Relaxed structures: Fm-3m Xe(100) on I-4 BAsO4(100)

3 cells of Xe(100) on 2 of BAsO4(100), with [011] along [010]; the film is strained by +4.8% and +2.8% in the plane and −4.5% along its normal. The learned potential PET-MAD placed the film on the substrate, for up to three pairs of terminations. DFT then relaxed up to 6 Å on each side of the interface, with the rest of the substrate held and the rest of the film rigid, and the same atoms of each slab alone.

The interface (As18B18O72Xe18), relaxed in r2SCAN+rVV10:
126
Lattice="4.4472 0 0 0 13.6092 0 0 0 51.2" pbc="T T F"
O 2.957 4.058 6.665
O 2.957 10.863 6.665
O 0.923 5.933 7.357
O 0.923 12.737 7.357
As 2.28 4.945 7.804
As 2.28 11.75 7.804
B 0.138 6.535 8.3
B 0.138 13.34 8.3
O 3.295 6.198 8.549
O 3.295 13.002 8.549
O 0.7 0.785 9.009
O 0.7 7.59 9.009
O 1.547 4.258 9.204
O 1.547 11.063 9.204
O 3.2 2.603 9.486
O 3.2 9.407 9.486
As 4.418 1.728 10.237
B 2.213 3.441 10.188
As 4.418 8.532 10.237
B 2.213 10.245 10.188
O 1.208 2.638 10.92
O 1.208 9.442 10.92
O 2.947 4.206 11.213
O 2.947 11.011 11.213
O 3.715 0.8 11.454
O 3.715 7.605 11.454
O 0.993 6.006 11.72
O 0.993 12.811 11.72
B 0 0 12.447
As 2.224 5.103 12.447
B 0 6.805 12.447
As 2.224 11.908 12.447
O 3.455 6.006 13.18
O 3.455 12.811 13.18
O 0.734 0.798 13.438
O 0.734 7.603 13.438
O 1.49 4.2 13.678
O 1.49 11.005 13.678
O 3.216 2.604 13.937
O 3.216 9.409 13.937
As 0 1.701 14.67
B 2.224 3.402 14.67
As 0 8.506 14.67
B 2.224 10.207 14.67
O 1.232 2.604 15.404
O 1.232 9.409 15.404
O 2.957 4.2 15.662
O 2.957 11.005 15.662
O 3.714 0.798 15.902
O 3.714 7.603 15.902
O 0.992 6.006 16.16
O 0.992 12.811 16.16
B 0 0 16.894
As 2.224 5.103 16.894
B 0 6.805 16.894
As 2.224 11.908 16.894
O 3.455 6.006 17.627
O 3.455 12.811 17.627
O 0.734 0.798 17.886
O 0.734 7.603 17.886
O 1.49 4.2 18.125
O 1.49 11.005 18.125
O 3.216 2.604 18.384
O 3.216 9.409 18.384
As 0 1.701 19.117
B 2.224 3.402 19.117
As 0 8.506 19.117
B 2.224 10.207 19.117
O 1.232 2.604 19.851
O 1.232 9.409 19.851
O 2.957 4.2 20.109
O 2.957 11.005 20.109
O 3.714 0.798 20.349
O 3.714 7.603 20.349
O 0.992 6.006 20.607
O 0.992 12.811 20.607
As 2.22 5.101 21.335
B 4.444 6.801 21.335
As 2.22 11.906 21.336
B 4.445 13.606 21.335
O 3.451 6.003 22.06
O 3.452 12.808 22.06
O 0.731 0.793 22.332
O 0.731 7.595 22.332
O 1.495 4.192 22.554
O 1.494 11.001 22.558
O 3.233 9.42 22.85
O 3.239 2.623 22.862
As 0.035 1.725 23.549
As 0.029 8.529 23.545
B 2.236 3.44 23.592
B 2.238 10.239 23.59
O 1.251 2.603 24.297
O 1.247 9.405 24.291
O 2.909 4.274 24.55
O 2.917 11.059 24.553
O 3.766 0.793 24.786
O 3.751 7.601 24.781
O 1.197 6.261 25.219
O 1.207 13.046 25.195
B 4.346 6.559 25.487
B 4.361 13.351 25.482
As 2.19 4.985 25.949
As 2.2 11.781 25.947
O 3.574 5.917 26.413
O 3.594 12.699 26.404
O 1.508 4.089 27.078
O 1.515 10.898 27.085
Xe 1.367 0.984 28.663
Xe 3.879 8.976 29.052
Xe 3.862 4.756 29.829
Xe 1.716 11.746 32.191
Xe 1.673 7.297 32.475
Xe 1.685 2.597 32.62
Xe 3.915 0.416 35.415
Xe 3.915 4.953 35.415
Xe 3.915 9.489 35.415
Xe 1.692 2.684 38.337
Xe 1.692 7.221 38.337
Xe 1.692 11.757 38.337
Xe 3.908 0.391 41.319
Xe 3.908 4.928 41.319
Xe 3.908 9.464 41.319
Xe 1.667 2.687 44.374
Xe 1.667 7.224 44.374
Xe 1.667 11.76 44.374

The strained slab of Fm-3m Xe(100) alone (Xe18), relaxed in r2SCAN+rVV10:
18
Lattice="4.4472 0 0 0 13.6092 0 0 0 28.8" pbc="T T F"
Xe 3.933 0.503 6.891
Xe 3.932 5.042 6.871
Xe 3.932 9.579 6.885
Xe 1.719 2.777 9.961
Xe 1.72 7.312 9.962
Xe 1.707 11.848 9.967
Xe 3.949 0.511 12.97
Xe 3.949 5.048 12.97
Xe 3.949 9.584 12.97
Xe 1.726 2.78 15.892
Xe 1.726 7.316 15.892
Xe 1.726 11.852 15.892
Xe 3.942 0.486 18.874
Xe 3.942 5.023 18.874
Xe 3.942 9.559 18.874
Xe 1.7 2.783 21.929
Xe 1.7 7.319 21.929
Xe 1.7 11.855 21.929
